Relaxed structures: Cc Cu2GeS3(010) on I-42d CuAlS2(110)

1 cell of Cu2GeS3(010) on 1 of CuAlS2(110), with [100] along [1-11]; the film is strained by +0.4% and +0.0% in the plane and −0.1% along its normal. The learned potential PET-MAD placed the film on the substrate, for up to three pairs of terminations. DFT then relaxed up to 6 Å on each side of the interface, with the rest of the substrate held and the rest of the film rigid, and the same atoms of each slab alone.

The interface (10 Al, 26 Cu, 8 Ge and 44 S atoms), relaxed in r2SCAN+rVV10:
88
Lattice="6.4192 0 0 -2.0808 6.0726 0 0 0 53.76" pbc="T T F"
S -0.998 5.329 7.053
S 3.221 2.352 7.426
Cu 2.865 0.174 7.964
Al 5.089 3.421 7.975
Cu -1.885 5.835 9.074
S 0.036 2.184 9.235
Al 2.129 3.019 9.256
S 2.254 5.283 9.326
Al 3.233 0.011 11.122
S 3.211 2.269 11.121
Cu 5.379 3.022 11.081
S -0.983 5.323 11.15
Al 0 0 12.994
S 0.008 2.257 13.018
Cu 2.169 3.036 12.994
S 2.205 5.333 12.969
S -1.033 5.293 14.835
Cu 3.21 0 14.86
S 3.246 2.297 14.884
Al -1.04 3.036 14.86
Cu 0 0 16.725
S 0.036 2.297 16.701
Al 2.169 3.036 16.725
S 2.177 5.293 16.75
Al 3.21 0 18.591
S 3.217 2.257 18.567
Cu -1.04 3.036 18.591
S -1.004 5.333 18.616
Al 6.416 0.005 20.449
Cu 2.168 3.032 20.444
S 2.204 5.329 20.438
S 0.009 2.263 20.476
S 3.243 2.293 22.331
Al -1.04 3.041 22.316
S -1.02 5.298 22.28
Cu 1.151 6.063 22.338
S 0.023 2.293 24.163
Al 2.158 3.012 24.176
S 2.216 5.295 24.197
Cu -2.045 6.06 24.174
S 3.239 2.247 26.019
Cu -1.031 3.081 26.072
S -1.022 5.35 26.051
Ge 1.087 6.013 26.077
S 2.207 5.329 27.845
Cu 0.004 0.028 27.922
S 0.035 2.288 27.912
Cu 2.159 3.073 27.877
Cu 3.256 0.04 29.699
S 3.224 2.318 29.734
Ge 5.334 2.951 29.691
S -0.974 5.291 29.751
S 0.064 2.259 31.584
Cu 2.212 3.09 31.61
S 2.18 5.371 31.6
Ge 4.298 5.991 31.636
Cu -1.028 3.071 33.424
S -1.005 5.34 33.424
Cu 3.221 0.036 33.477
S 3.245 2.305 33.479
Cu 0.039 0.05 35.287
S 0.013 2.333 35.303
Ge 2.132 2.954 35.269
S 2.228 5.296 35.32
S 3.273 2.259 37.165
Cu -0.997 3.09 37.191
S -1.03 5.371 37.181
Ge 1.088 5.991 37.217
Cu 2.181 3.071 39.005
S 2.204 5.34 39.005
Cu 0.012 0.036 39.058
S 0.035 2.305 39.06
Cu 3.248 0.05 40.868
S 3.223 2.333 40.885
Ge 5.341 2.954 40.85
S -0.982 5.296 40.901
S 0.049 2.257 42.755
Cu 2.201 3.096 42.767
S 2.18 5.377 42.766
Ge 4.306 5.985 42.796
Cu -1.034 3.031 44.642
S -0.994 5.336 44.575
S 3.214 2.291 44.666
Cu 1.203 6.063 44.719
Cu 6.038 0.285 45.925
Ge 1.849 3.304 46.04
S -0.019 2.382 46.617
S 2.131 5.338 46.706

The strained slab of Cc Cu2GeS3(010) alone (16 Cu, 8 Ge and 24 S atoms), relaxed in r2SCAN+rVV10:
48
Lattice="6.4192 0 0 -2.0808 6.0726 0 0 0 34.56" pbc="T T F"
S 3.194 2.314 6.811
S -1.062 5.422 6.904
Ge 2.873 0.293 7.544
Cu 5.016 3.329 7.578
Cu 2.238 2.995 8.774
Cu 0.011 0.007 8.858
S 2.191 5.305 8.858
S 0.043 2.302 8.953
Cu 3.255 0.049 10.738
Ge 5.341 2.946 10.737
S 3.216 2.337 10.758
S -0.991 5.294 10.773
S 0.064 2.259 12.625
S 2.18 5.371 12.642
Cu 2.212 3.09 12.652
Ge 4.298 5.991 12.678
Cu 3.221 0.036 14.519
S 3.245 2.305 14.521
Cu -1.028 3.071 14.466
S -1.005 5.34 14.465
Cu 0.039 0.05 16.329
S 0.013 2.333 16.345
Ge 2.132 2.954 16.311
S 2.228 5.296 16.362
S 3.273 2.259 18.207
Cu -0.997 3.09 18.233
S -1.03 5.371 18.223
Ge 1.088 5.991 18.259
Cu 2.181 3.071 20.047
S 2.204 5.34 20.047
Cu 0.012 0.036 20.1
S 0.035 2.305 20.102
Cu 3.248 0.05 21.91
S 3.223 2.333 21.926
Ge 5.341 2.954 21.892
S -0.982 5.296 21.943
S 0.049 2.257 23.797
Cu 2.201 3.096 23.808
S 2.18 5.377 23.807
Ge 4.306 5.985 23.838
S -0.994 5.336 25.617
S 3.214 2.291 25.708
Cu -1.034 3.031 25.684
Cu 1.203 6.063 25.761
Cu 6.038 0.285 26.967
Ge 1.849 3.304 27.082
S -0.019 2.382 27.658
S 2.131 5.338 27.748
